Relaxed surfaces of Ba2SrPd (Immm)

Miller indices refer to the conventional cell with roughly a = 4.7 Å, b = 6.1 Å, c = 13.8 Å. A slab's termination, or an adsorbate's site, needn't be the most stable one. Unless it was free, the lattice is the bulk crystal's, which may come from another functional.

A (010) slab (6 Ba, 3 Pd and 3 Sr atoms), relaxed in RPBE:
12
Lattice="4.6248 0 0 0 13.7377 0 0 0 21.96" pbc="T T F"
Ba 0 4.737 7.734
Ba 0 9.001 7.734
Sr 0 0 7.918
Pd 2.312 6.869 7.881
Pd 0 0 10.98
Ba 2.312 2.192 10.98
Sr 2.312 6.869 10.98
Ba 2.312 11.546 10.98
Sr 0 0 14.042
Pd 2.312 6.869 14.079
Ba 0 4.737 14.226
Ba 0 9.001 14.226

A (010) slab with O added as an adsorbate (12 Ba, 1 O, 6 Pd and 6 Sr atoms), relaxed in RPBE with the first 16 atoms held:
25
Lattice="9.2496 0 0 0 13.7377 0 0 0 21.96" pbc="T T F"
Ba 0 4.737 6.484
Ba 4.625 4.737 6.484
Ba 0 9.001 6.484
Ba 4.625 9.001 6.484
Pd 2.312 6.869 6.631
Pd 6.937 6.869 6.631
Sr 0 0 6.668
Sr 4.625 0 6.668
Pd 0 0 9.73
Pd 4.625 0 9.73
Ba 2.312 2.192 9.73
Ba 6.937 2.192 9.73
Sr 2.312 6.869 9.73
Sr 6.937 6.869 9.73
Ba 2.312 11.546 9.73
Ba 6.937 11.546 9.73
O 2.312 12.13 12.278
Pd 2.312 6.816 12.819
Pd 6.937 6.802 12.816
Sr 0.397 13.304 12.765
Sr 4.227 13.304 12.765
Ba 0.018 8.951 12.897
Ba 4.607 8.951 12.897
Ba 0.006 4.669 12.96
Ba 4.619 4.669 12.96

A (010) slab with O added as an adsorbate (12 Ba, 1 O, 6 Pd and 6 Sr atoms), relaxed in RPBE with the first 16 atoms held:
25
Lattice="9.2496 0 0 0 13.7377 0 0 0 21.96" pbc="T T F"
Ba 0 4.737 6.484
Ba 4.625 4.737 6.484
Ba 0 9.001 6.484
Ba 4.625 9.001 6.484
Pd 2.312 6.869 6.631
Pd 6.937 6.869 6.631
Sr 0 0 6.668
Sr 4.625 0 6.668
Pd 0 0 9.73
Pd 4.625 0 9.73
Ba 2.312 2.192 9.73
Ba 6.937 2.192 9.73
Sr 2.312 6.869 9.73
Sr 6.937 6.869 9.73
Ba 2.312 11.546 9.73
Ba 6.937 11.546 9.73
O 7.434 2.758 12.347
Sr 8.4 0.624 12.786
Ba 0.028 4.489 12.797
Pd 2.523 6.672 12.776
Pd 7.124 6.795 12.819
Sr 4.04 13.474 12.822
Ba 5.297 4.148 12.891
Ba 4.732 8.758 13.003
Ba 0.224 8.873 12.972

A (010) slab (12 Ba, 6 Pd and 6 Sr atoms), relaxed in RPBE with the first 16 atoms held:
24
Lattice="9.2496 0 0 0 13.7377 0 0 0 21.96" pbc="T T F"
Ba 0 4.737 6.484
Ba 4.625 4.737 6.484
Ba 0 9.001 6.484
Ba 4.625 9.001 6.484
Pd 2.312 6.869 6.631
Pd 6.937 6.869 6.631
Sr 0 0 6.668
Sr 4.625 0 6.668
Pd 0 0 9.73
Pd 4.625 0 9.73
Ba 2.312 2.192 9.73
Ba 6.937 2.192 9.73
Sr 2.312 6.869 9.73
Sr 6.937 6.869 9.73
Ba 2.312 11.546 9.73
Ba 6.937 11.546 9.73
Sr 0.002 0.002 12.79
Sr 4.623 0.002 12.79
Pd 2.312 6.867 12.834
Pd 6.937 6.866 12.834
Ba 0.001 4.733 12.978
Ba 4.624 4.733 12.978
Ba 0 9.001 12.979
Ba 4.625 9.001 12.979
